Relaxed structures: Pm-3m YAg(110) on Fd-3m ZnAl2S4(110)

4 cells of YAg(110) on 1 of ZnAl2S4(110), with [001] along [1-10]; the film is strained by −2.2% and −2.2% in the plane and +2.1% along its normal. The learned potential PET-MAD placed the film on the substrate, for up to three pairs of terminations. DFT then relaxed up to 6 Å on each side of the interface, with the rest of the substrate held and the rest of the film rigid, and the same atoms of each slab alone.

The interface (20 Ag, 24 Al, 48 S, 20 Y and 12 Zn atoms), relaxed in r2SCAN+rVV10:
124
Lattice="7.0583 0 0 0 9.9819 0 0 0 48" pbc="T T F"
S 7.057 0.901 7.214
S 7.054 6.536 7.696
Al 7.054 8.889 8.002
Zn 7.057 2.343 9.025
S 1.841 3.848 9.202
S 5.213 3.845 9.201
Al 1.514 6.059 9.501
Al 5.539 6.056 9.499
S 1.697 8.528 9.484
S 5.356 8.527 9.482
Zn 3.528 9.706 9.861
Al 3.527 3.751 10.825
S 3.527 6.124 10.837
S 0 1.146 11.209
S 3.529 1.405 11.246
S 7.056 6.344 11.21
Al 0 8.763 11.246
S 1.934 3.66 12.838
S 5.12 3.66 12.838
Zn 3.529 7.4 12.825
Al 1.746 1.295 12.879
Al 5.314 1.297 12.879
S 1.674 8.834 12.919
S 5.381 8.836 12.918
Zn 7.057 4.832 13.01
S 0 1.156 14.511
S 3.529 1.339 14.511
Al 3.529 3.743 14.641
Al 0 8.734 14.641
S 3.529 6.147 14.77
S 0 6.33 14.77
Zn 3.529 0 16.405
Zn 0 2.495 16.405
S 1.894 3.835 16.405
S 5.164 3.835 16.405
Al 1.765 6.239 16.405
Al 5.294 6.239 16.405
S 1.635 8.642 16.405
S 5.423 8.642 16.405
S 3.529 6.147 18.04
S 0 6.33 18.04
Al 3.529 3.743 18.17
Al 0 8.734 18.17
S 0 1.156 18.3
S 3.529 1.339 18.3
Al 1.765 1.248 19.934
Al 5.294 1.248 19.934
S 1.894 3.651 19.934
S 5.164 3.651 19.934
Zn 0 4.991 19.934
Zn 3.529 7.486 19.934
S 1.635 8.826 19.934
S 5.423 8.826 19.934
S 0 1.156 21.569
S 3.529 1.339 21.569
Al 3.529 3.743 21.699
Al 0 8.734 21.699
S 3.529 6.147 21.829
S 0 6.33 21.829
Zn 3.533 9.945 23.416
Zn 0.004 2.495 23.465
S 1.891 3.826 23.466
S 5.17 3.819 23.468
Al 1.734 6.238 23.481
Al 5.334 6.238 23.483
S 1.628 8.646 23.492
S 5.441 8.653 23.494
S 3.536 6.12 25.015
Al 3.53 3.709 25.203
S 0.012 6.3 25.181
S 3.497 1.339 25.324
Al 0.02 8.646 25.323
S 0.016 1.148 25.365
Zn 3.544 7.877 26.47
Al 5.278 1.199 26.858
Al 1.74 1.197 26.98
S 1.789 3.645 27.019
S 5.361 3.609 26.996
S 1.605 8.842 27.115
S 5.483 8.871 27.086
Zn 0.056 5.487 27.805
Al 3.593 4.188 28.28
S 3.611 6.423 28.318
S 3.585 1.108 28.561
Y 1.761 7.575 29.818
Y 5.442 7.661 29.777
Y 5.393 2.503 30.056
Y 1.81 2.551 30.074
Ag 0.017 5.137 30.473
Ag 0.12 0.112 30.559
Ag 3.662 5.057 30.694
Ag 3.561 9.919 30.743
Ag 0.038 7.487 32.437
Ag 3.643 7.469 32.376
Ag 0.089 2.489 32.7
Ag 3.595 2.457 32.699
Y 1.807 5.047 32.942
Y 5.41 5.015 32.976
Y 1.815 9.936 32.989
Y 5.39 9.97 32.962
Ag 0.077 0.011 35.461
Ag 3.606 0.011 35.461
Y 1.841 2.506 35.461
Y 5.37 2.506 35.461
Ag 0.077 5.002 35.461
Ag 3.606 5.002 35.461
Y 1.841 7.497 35.461
Y 5.37 7.497 35.461
Y 1.84 0.006 38.036
Y 5.369 0.006 38.036
Y 1.84 4.997 38.036
Y 5.369 4.997 38.036
Ag 0.079 2.503 38.171
Ag 3.608 2.503 38.171
Ag 0.079 7.494 38.171
Ag 3.608 7.494 38.171
Ag 0.076 0.007 40.423
Ag 3.605 0.007 40.423
Ag 0.076 4.998 40.423
Ag 3.605 4.998 40.423
Y 1.841 2.503 40.716
Y 5.37 2.503 40.716
Y 1.841 7.494 40.716
Y 5.37 7.494 40.716

The slab of Fd-3m ZnAl2S4(110) alone (24 Al, 48 S and 12 Zn atoms), relaxed in r2SCAN+rVV10:
84
Lattice="7.0583 0 0 0 9.9819 0 0 0 34.56" pbc="T T F"
S 7.057 0.901 6.545
S 7.054 6.536 7.027
Al 7.054 8.889 7.333
Zn 7.057 2.343 8.357
S 1.841 3.848 8.533
S 5.213 3.845 8.533
Al 1.514 6.059 8.832
Al 5.539 6.056 8.83
S 1.697 8.528 8.815
S 5.356 8.527 8.813
Zn 3.528 9.706 9.192
Al 3.527 3.751 10.156
S 3.527 6.124 10.168
S 0 1.146 10.54
S 7.056 6.344 10.541
S 3.529 1.405 10.577
Al 0 8.763 10.577
Al 1.746 1.295 12.21
Al 5.314 1.297 12.21
S 1.934 3.66 12.169
S 5.12 3.66 12.169
Zn 3.529 7.4 12.156
S 1.674 8.834 12.25
S 5.381 8.836 12.249
Zn 7.057 4.832 12.341
S 0 1.156 13.842
S 3.529 1.339 13.842
Al 3.529 3.743 13.972
Al 0 8.734 13.972
S 3.529 6.147 14.101
S 0 6.33 14.101
Zn 3.529 0 15.736
Zn 0 2.495 15.736
S 1.894 3.835 15.736
S 5.164 3.835 15.736
Al 1.765 6.239 15.736
Al 5.294 6.239 15.736
S 1.635 8.642 15.736
S 5.423 8.642 15.736
S 3.529 6.147 17.371
S 0 6.33 17.371
Al 3.529 3.743 17.501
Al 0 8.734 17.501
S 0 1.156 17.631
S 3.529 1.339 17.631
Al 1.765 1.248 19.265
Al 5.294 1.248 19.265
S 1.894 3.651 19.265
S 5.164 3.651 19.265
Zn 0 4.991 19.265
Zn 3.529 7.486 19.265
S 1.635 8.826 19.265
S 5.423 8.826 19.265
S 0 1.156 20.9
S 3.529 1.339 20.9
Al 3.529 3.743 21.03
Al 0 8.734 21.03
S 3.529 6.147 21.16
S 0 6.33 21.16
Zn 3.529 9.817 22.65
S 5.17 3.858 22.742
Zn 7.029 2.454 22.845
S 1.855 3.84 22.761
Al 1.786 6.236 22.772
Al 5.295 6.284 22.821
S 1.605 8.602 22.83
S 5.468 8.648 22.816
S 3.512 6.155 24.445
S 3.563 1.317 24.451
Al 3.494 3.732 24.463
S 7.032 6.371 24.565
S 0.086 1.108 24.773
Al 0.063 8.722 24.767
S 5.406 3.497 25.97
Al 5.154 1.099 26.096
Al 2.079 1.218 26.197
S 1.833 3.615 26.233
Zn 5.885 5.727 26.418
Zn 3.524 7.615 26.376
S 1.675 8.935 26.521
S 5.469 8.864 26.451
Al 3.718 3.76 27.437
S 3.729 1.512 27.964
S 4.291 5.906 28.031

The strained slab of Pm-3m YAg(110) alone (20 Ag and 20 Y atoms), relaxed in r2SCAN+rVV10:
40
Lattice="7.0583 0 0 0 9.9819 0 0 0 24" pbc="T T F"
Y 5.282 2.55 6.736
Y 1.752 2.601 6.735
Y 1.752 7.54 6.739
Y 5.281 7.592 6.737
Ag 0.025 0.08 7.072
Ag 3.479 0.08 7.072
Ag 3.555 5.07 7.072
Ag 7.008 5.07 7.073
Ag 3.513 2.576 9.277
Ag 7.05 2.577 9.277
Ag 3.521 7.568 9.28
Ag 7.042 7.567 9.278
Y 1.752 0.08 9.489
Y 5.282 0.084 9.476
Y 1.752 5.074 9.476
Y 5.281 5.07 9.489
Ag 3.515 0.084 11.997
Ag 7.045 0.084 11.997
Y 1.751 2.58 11.997
Y 5.28 2.58 11.997
Ag 3.515 5.075 11.997
Ag 7.045 5.075 11.997
Y 1.751 7.571 11.997
Y 5.28 7.571 11.997
Y 1.75 0.079 14.573
Y 5.279 0.079 14.573
Y 1.75 5.07 14.573
Y 5.279 5.07 14.573
Ag 3.518 2.576 14.708
Ag 7.047 2.576 14.708
Ag 3.518 7.567 14.708
Ag 7.047 7.567 14.708
Ag 3.514 0.08 16.96
Ag 7.044 0.08 16.96
Ag 3.514 5.071 16.96
Ag 7.044 5.071 16.96
Y 1.751 2.576 17.253
Y 5.28 2.576 17.253
Y 1.751 7.567 17.253
Y 5.28 7.567 17.253
